Relaxed surfaces of ReW2C3 (P63/mmc)

Miller indices refer to the conventional cell with roughly a = 2.9 Å, c = 16.9 Å. A slab's termination, or an adsorbate's site, needn't be the most stable one. Unless it was free, the lattice is the bulk crystal's, which may come from another functional.

A (10-10) slab (30 C, 10 Re and 20 W atoms), relaxed in r2SCAN:
60
Lattice="2.8968 0 0 0 16.9601 0 0 0 26.4474" pbc="T T F"
C 0 12.72 7.542
C 0 9.774 7.593
C 0 15.666 7.593
W 1.448 11.321 8.162
W 1.448 14.119 8.162
W 1.448 2.829 8.282
W 1.448 5.651 8.282
Re 1.448 8.553 8.319
Re 1.448 16.888 8.319
C 0 1.453 8.983
C 0 4.24 9.043
C 0 7.027 8.983
C 1.448 9.896 9.905
C 1.448 12.72 9.857
C 1.448 15.544 9.905
Re 0 0.01 10.708
W 0 2.821 10.712
W 0 5.659 10.712
Re 0 8.47 10.708
W 0 11.295 10.7
W 0 14.145 10.7
C 1.448 1.418 11.559
C 1.448 4.24 11.562
C 1.448 7.062 11.559
C 0 9.893 12.387
C 0 12.72 12.378
C 0 15.547 12.387
Re 1.448 0 13.224
W 1.448 2.815 13.238
W 1.448 5.665 13.238
Re 1.448 8.48 13.224
W 1.448 11.295 13.21
W 1.448 14.145 13.21
C 0 1.413 14.06
C 0 4.24 14.069
C 0 7.067 14.06
C 1.448 9.898 14.888
C 1.448 12.72 14.886
C 1.448 15.542 14.888
W 0 2.815 15.747
W 0 5.665 15.747
Re 0 8.49 15.74
W 0 11.301 15.735
W 0 14.139 15.735
Re 0 16.95 15.74
C 1.448 1.416 16.543
C 1.448 7.064 16.543
C 1.448 4.24 16.59
C 0 12.72 17.404
C 0 9.933 17.464
C 0 15.507 17.464
Re 1.448 0.073 18.129
Re 1.448 8.408 18.129
W 1.448 11.309 18.165
W 1.448 14.132 18.165
W 1.448 2.841 18.286
W 1.448 5.639 18.286
C 0 1.294 18.854
C 0 4.24 18.906
C 0 7.186 18.854

A (10-11) slab (30 C, 10 Re and 20 W atoms), relaxed in r2SCAN with the first 23 atoms held:
60
Lattice="2.8968 0 0 1.4484 17.1447 0 0 0 27.5623" pbc="T T F"
Re 2.897 16.043 11.713
W 1.448 1.683 12.125
C 2.897 8.808 12.333
W 1.448 4.503 12.542
C 2.897 0.175 12.747
C 2.897 11.604 12.747
Re 1.448 7.287 12.954
C 2.897 2.971 13.161
C 2.897 14.4 13.161
W 1.448 10.072 13.366
C 2.897 5.767 13.574
W 1.448 12.892 13.783
Re 1.448 15.676 14.195
W 2.897 1.316 14.607
C 1.448 8.441 14.815
W 2.897 4.136 15.024
C 1.448 11.237 15.229
C 2.897 16.952 15.229
Re 2.897 6.92 15.436
C 1.448 2.604 15.642
C 1.448 14.033 15.642
W 2.897 9.705 15.847
C 1.448 5.4 16.056
C 2.897 9.362 7.576
W 1.448 5.124 7.699
C 2.897 12.296 7.953
Re 1.448 8.044 8.126
C 2.897 3.718 8.269
W 1.448 10.821 8.367
C 2.897 15.206 8.441
C 2.897 6.438 8.551
W 1.448 13.591 8.774
Re 1.448 16.314 9.338
W 2.897 2.083 9.643
C 1.448 9.167 9.875
W 2.897 4.869 10.07
C 1.448 0.605 10.171
C 1.448 11.964 10.247
Re 2.897 7.639 10.48
C 1.448 3.317 10.697
C 1.448 14.753 10.706
W 2.897 10.435 10.872
C 1.448 6.137 11.102
W 2.897 13.253 11.291
W 2.897 12.516 16.284
Re 2.897 15.305 16.686
W 1.448 0.967 17.053
C 2.897 8.094 17.361
W 1.448 3.73 17.552
C 2.897 10.861 17.707
C 1.448 16.623 17.68
Re 1.448 6.492 17.808
C 2.897 2.189 18.147
C 2.897 5.15 18.309
W 1.448 9.354 18.255
C 2.897 13.622 18.275
W 1.448 12.128 18.694
Re 1.448 15.028 18.997
W 2.897 0.555 19.491
C 2.897 16.303 19.926

A (20-21) slab (54 C, 18 Re and 36 W atoms), relaxed in r2SCAN with the first 43 atoms held:
108
Lattice="2.8968 0 0 1.4484 34.0129 0 0 0 26.207" pbc="T T F"
W 2.897 13.737 11.02
C 1.448 3.797 11.123
C 1.448 26.472 11.123
Re 2.897 16.544 11.227
C 1.448 6.616 11.331
C 1.448 29.291 11.331
W 2.897 19.351 11.435
C 1.448 32.11 11.54
W 2.897 22.194 11.645
Re 2.897 25.001 11.853
W 2.897 27.808 12.06
C 1.448 17.892 12.165
W 2.897 30.651 12.27
C 2.897 9.373 12.374
C 1.448 20.711 12.374
Re 2.897 33.458 12.478
C 2.897 12.192 12.582
C 1.448 23.529 12.582
W 1.448 2.252 12.686
C 2.897 15.011 12.791
W 1.448 5.095 12.896
Re 1.448 7.902 13.104
W 1.448 10.709 13.311
C 2.897 0.793 13.416
W 1.448 13.552 13.521
C 2.897 3.612 13.625
C 2.897 26.287 13.625
Re 1.448 16.359 13.729
C 2.897 6.43 13.833
C 2.897 29.106 13.833
W 1.448 19.166 13.937
C 2.897 31.925 14.042
W 1.448 22.009 14.147
Re 1.448 24.816 14.354
W 1.448 27.623 14.562
C 2.897 17.707 14.667
W 1.448 30.466 14.772
C 1.448 9.188 14.876
C 2.897 20.526 14.876
Re 1.448 33.273 14.98
C 1.448 12.007 15.084
C 2.897 23.344 15.084
W 2.897 2.067 15.188
C 2.897 9.617 7.587
W 1.448 2.66 7.747
Re 2.897 33.748 7.727
C 2.897 12.554 7.758
W 1.448 5.424 7.964
C 2.897 15.482 8.029
C 2.897 1.126 8.214
Re 1.448 8.346 8.22
W 1.448 11.116 8.272
W 1.448 13.902 8.484
C 2.897 3.983 8.635
C 2.897 6.768 8.748
Re 1.448 16.652 8.837
C 2.897 26.517 8.838
W 1.448 19.545 9.001
C 2.897 29.456 9.021
C 2.897 32.328 9.066
W 1.448 22.357 9.211
Re 1.448 25.245 9.463
W 1.448 28.03 9.528
C 2.897 18.125 9.606
W 1.448 30.819 9.734
C 1.448 9.559 9.901
C 2.897 20.894 9.874
C 2.897 23.672 10.027
Re 1.448 33.635 10.018
C 1.448 12.378 10.069
W 2.897 2.442 10.167
C 1.448 15.185 10.319
W 2.897 5.279 10.386
Re 2.897 8.08 10.592
W 2.897 10.897 10.803
C 1.448 0.99 10.924
C 1.448 14.807 15.27
W 2.897 4.911 15.406
Re 2.897 7.729 15.614
W 2.897 10.538 15.824
C 1.448 0.619 15.888
W 2.897 13.373 16.019
C 1.448 3.427 16.138
C 1.448 26.141 16.187
C 1.448 6.249 16.307
Re 2.897 16.162 16.317
C 1.448 28.92 16.331
W 2.897 18.96 16.472
C 1.448 31.696 16.601
W 2.897 21.765 16.683
Re 2.897 24.557 16.742
C 1.448 17.421 16.972
W 2.897 27.461 16.998
C 1.448 20.333 17.194
W 2.897 30.273 17.201
C 1.448 23.28 17.37
Re 2.897 33.168 17.37
C 2.897 9.056 17.464
C 2.897 11.856 17.598
W 1.448 1.908 17.723
C 2.897 14.628 17.754
W 1.448 4.696 17.935
Re 1.448 7.471 17.987
C 2.897 0.324 18.179
W 1.448 10.398 18.244
C 2.897 3.257 18.447
W 1.448 13.253 18.412
C 2.897 6.198 18.619

A (10-12) slab (30 C, 10 Re and 20 W atoms), relaxed in r2SCAN with the first 22 atoms held:
60
Lattice="2.8968 0 0 0 17.6867 0 0 0 26.7683" pbc="T T F"
C 1.448 13.722 11.379
C 0 16.67 11.379
W 1.448 3.298 11.784
W 0 12.141 11.784
C 0 1.694 12.181
C 0 7.589 12.181
Re 1.448 5.997 12.582
Re 0 14.84 12.582
C 0 4.404 12.983
C 0 10.3 12.983
W 1.448 8.695 13.381
W 0 17.539 13.381
C 0 13.01 13.785
C 1.448 15.958 13.785
W 0 2.586 14.189
W 1.448 11.429 14.189
C 1.448 0.982 14.587
C 1.448 6.878 14.587
Re 0 5.285 14.988
Re 1.448 14.128 14.988
C 1.448 3.692 15.389
C 1.448 9.588 15.389
C 0 8.764 7.565
Re 1.448 7.386 7.973
Re 0 16.165 7.993
C 1.448 17.521 7.953
C 0 5.8 8.252
C 0 11.607 8.357
W 1.448 10.097 8.545
W 0 1.175 8.654
C 0 14.424 9.006
W 1.448 12.797 9.323
W 0 4.025 9.36
C 1.448 2.446 9.707
C 1.448 8.254 9.818
Re 0 6.679 10.232
Re 1.448 15.46 10.222
C 1.448 5.06 10.583
C 1.448 11.003 10.572
W 1.448 0.592 10.984
W 0 9.408 10.98
W 0 7.987 15.812
W 1.448 16.823 15.786
C 1.448 12.297 16.173
C 0 15.281 16.171
W 1.448 1.875 16.567
W 0 10.728 16.589
C 0 0.279 16.989
Re 1.448 4.544 17.247
C 0 6.135 17.201
Re 0 13.402 17.462
C 0 2.99 17.822
C 0 8.923 17.804
W 1.448 7.362 18.16
W 0 16.098 18.21
C 1.448 14.527 18.376
C 0 11.59 18.544
W 0 1.126 18.9
W 1.448 10.112 18.904
C 1.448 17.411 19.18

A (20-23) slab (54 C, 18 Re and 36 W atoms), relaxed in r2SCAN with the first 43 atoms held:
108
Lattice="2.8968 0 0 1.4484 34.7452 0 0 0 26.9912" pbc="T T F"
C 2.897 6.174 11.557
C 1.448 17.756 11.557
W 1.448 10.483 11.656
W 2.897 22.089 11.661
Re 1.448 33.658 11.659
C 2.897 14.815 11.761
C 1.448 26.397 11.761
C 1.448 20.516 12.169
W 2.897 1.661 12.268
W 1.448 13.266 12.274
Re 2.897 24.836 12.271
C 1.448 29.157 12.373
C 1.448 0.112 12.781
C 1.448 23.275 12.781
W 2.897 4.444 12.886
Re 1.448 16.014 12.883
W 2.897 27.584 12.881
C 1.448 8.753 12.985
C 1.448 31.916 12.985
C 1.448 2.871 13.394
Re 2.897 7.192 13.496
W 1.448 18.762 13.493
W 2.897 30.367 13.498
C 1.448 11.512 13.598
C 1.448 5.631 14.006
C 2.897 17.213 14.006
W 2.897 9.939 14.105
W 1.448 21.545 14.111
Re 2.897 33.115 14.108
C 1.448 14.272 14.21
C 2.897 25.854 14.21
C 2.897 19.972 14.618
W 1.448 1.117 14.718
W 2.897 12.723 14.723
Re 1.448 24.293 14.72
C 2.897 28.613 14.822
C 2.897 22.732 15.23
C 1.448 34.314 15.23
W 1.448 3.901 15.335
Re 2.897 15.471 15.332
W 1.448 27.04 15.33
C 2.897 8.21 15.435
C 2.897 31.373 15.434
W 2.897 2.609 7.49
C 1.448 1.151 7.984
W 2.897 5.436 8.045
C 2.897 18.383 8.045
Re 1.448 17.041 8.214
C 1.448 9.657 8.283
C 1.448 3.911 8.479
Re 2.897 8.315 8.727
W 1.448 19.755 8.681
C 1.448 12.536 8.896
C 1.448 6.669 9.002
W 2.897 11.046 9.182
C 1.448 15.378 9.349
W 1.448 22.587 9.261
Re 2.897 34.266 9.373
C 2.897 26.774 9.506
C 2.897 21.072 9.72
W 1.448 2.224 9.834
W 2.897 13.773 9.782
Re 1.448 25.425 9.948
C 2.897 29.661 10.131
C 2.897 0.628 10.347
C 2.897 23.765 10.261
W 1.448 4.98 10.424
W 1.448 28.179 10.409
Re 2.897 16.478 10.506
C 2.897 32.504 10.493
C 2.897 9.288 10.565
C 2.897 3.428 10.951
Re 1.448 7.722 11.039
W 1.448 30.926 11.007
C 2.897 12.056 11.146
W 2.897 19.33 11.062
C 2.897 2.329 15.855
W 1.448 29.828 15.942
Re 1.448 6.655 15.96
C 2.897 10.951 16.041
W 2.897 18.205 15.984
C 2.897 5.096 16.427
C 1.448 16.621 16.495
W 1.448 9.399 16.571
C 2.897 13.754 16.643
W 2.897 20.949 16.582
Re 1.448 32.548 16.644
C 1.448 25.353 16.739
C 1.448 19.464 16.86
Re 2.897 23.7 17.042
W 2.897 0.547 17.195
W 1.448 12.158 17.156
C 1.448 28.091 17.28
C 1.448 22.35 17.486
C 2.897 33.702 17.473
Re 1.448 14.864 17.613
W 2.897 26.56 17.724
W 2.897 3.295 17.811
C 1.448 30.815 17.847
C 1.448 7.703 17.997
C 1.448 1.806 18.108
Re 2.897 6.043 18.264
W 2.897 29.36 18.291
C 1.448 10.469 18.512
C 1.448 4.696 18.702
W 2.897 8.945 18.948
C 1.448 13.229 19.009
W 2.897 11.771 19.498

A (10-11) slab (60 C, 20 Re and 40 W atoms), relaxed in r2SCAN:
120
Lattice="2.8968 0 0 0 34.2893 0 0 0 27.1487" pbc="T T F"
C 1.448 1.315 7.334
Re 0 34.265 7.578
W 0 2.725 7.867
W 1.448 19.836 7.937
C 1.448 9.785 8.204
C 0 26.863 8.178
W 0 5.58 8.254
W 1.448 22.656 8.292
C 0 18.421 8.498
C 1.448 12.718 8.592
C 0 29.792 8.553
Re 0 8.473 8.725
Re 1.448 25.559 8.724
C 1.448 4.103 8.815
C 0 21.166 8.849
C 0 32.675 8.81
W 0 11.252 8.989
W 1.448 28.328 8.955
C 1.448 15.602 9.064
C 1.448 6.835 9.155
C 0 23.94 9.163
W 1.448 31.105 9.345
W 0 14.032 9.429
Re 0 16.799 9.806
Re 1.448 33.875 9.872
W 1.448 2.462 10.273
W 0 19.548 10.323
C 0 9.542 10.498
C 1.448 26.66 10.481
W 1.448 5.248 10.673
W 0 22.356 10.703
C 1.448 29.481 10.827
C 0 0.941 10.861
C 0 12.345 10.871
C 1.448 18.067 10.968
Re 1.448 8.023 11.079
Re 0 25.141 11.079
C 1.448 32.294 11.24
C 0 3.72 11.316
C 0 15.121 11.354
C 1.448 20.845 11.354
W 1.448 10.819 11.492
W 0 27.947 11.46
C 0 6.503 11.716
C 1.448 23.626 11.733
W 1.448 13.634 11.926
W 0 30.773 11.851
Re 0 33.564 12.329
Re 1.448 16.407 12.386
W 0 2.055 12.747
W 1.448 19.191 12.814
C 1.448 9.172 12.949
C 0 26.312 12.934
W 0 4.873 13.176
W 1.448 22.011 13.208
C 1.448 0.558 13.346
C 0 29.114 13.313
C 1.448 11.965 13.361
C 0 17.693 13.419
Re 0 7.655 13.574
Re 1.448 24.799 13.574
C 0 31.905 13.73
C 1.448 3.345 13.788
C 1.448 14.752 13.802
C 0 20.485 13.836
W 1.448 27.587 13.941
W 0 10.436 13.972
C 1.448 6.137 14.199
C 0 23.287 14.214
W 1.448 30.407 14.335
W 0 13.254 14.402
Re 0 16.035 14.82
Re 1.448 33.191 14.763
W 1.448 1.675 15.223
W 0 18.825 15.298
C 0 8.806 15.433
C 1.448 25.972 15.415
W 1.448 4.49 15.656
W 0 21.652 15.689
C 0 0.188 15.795
C 0 11.59 15.833
C 1.448 28.754 15.795
C 1.448 17.305 15.909
Re 1.448 7.286 16.07
Re 0 24.457 16.07
C 1.448 31.532 16.181
C 0 2.964 16.278
C 0 14.368 16.287
C 1.448 20.118 16.322
W 0 27.242 16.446
W 1.448 10.061 16.475
C 0 5.767 16.65
C 1.448 22.938 16.668
W 0 30.05 16.826
W 1.448 12.848 16.875
Re 1.448 15.724 17.277
Re 0 32.799 17.342
W 0 1.277 17.72
W 1.448 18.494 17.804
C 1.448 8.474 17.994
C 0 25.658 17.986
C 1.448 33.997 18.085
W 0 4.057 18.159
W 1.448 21.27 18.193
C 1.448 11.206 18.333
C 0 16.923 18.339
C 0 28.433 18.299
Re 0 6.836 18.424
Re 1.448 24.039 18.425
C 1.448 2.591 18.557
C 0 19.807 18.596
C 0 31.177 18.651
C 1.448 5.524 18.945
W 0 9.729 18.894
W 1.448 26.942 18.857
C 0 22.736 18.971
W 1.448 29.763 19.211
W 0 12.584 19.282
Re 0 15.333 19.571
C 1.448 13.994 19.815
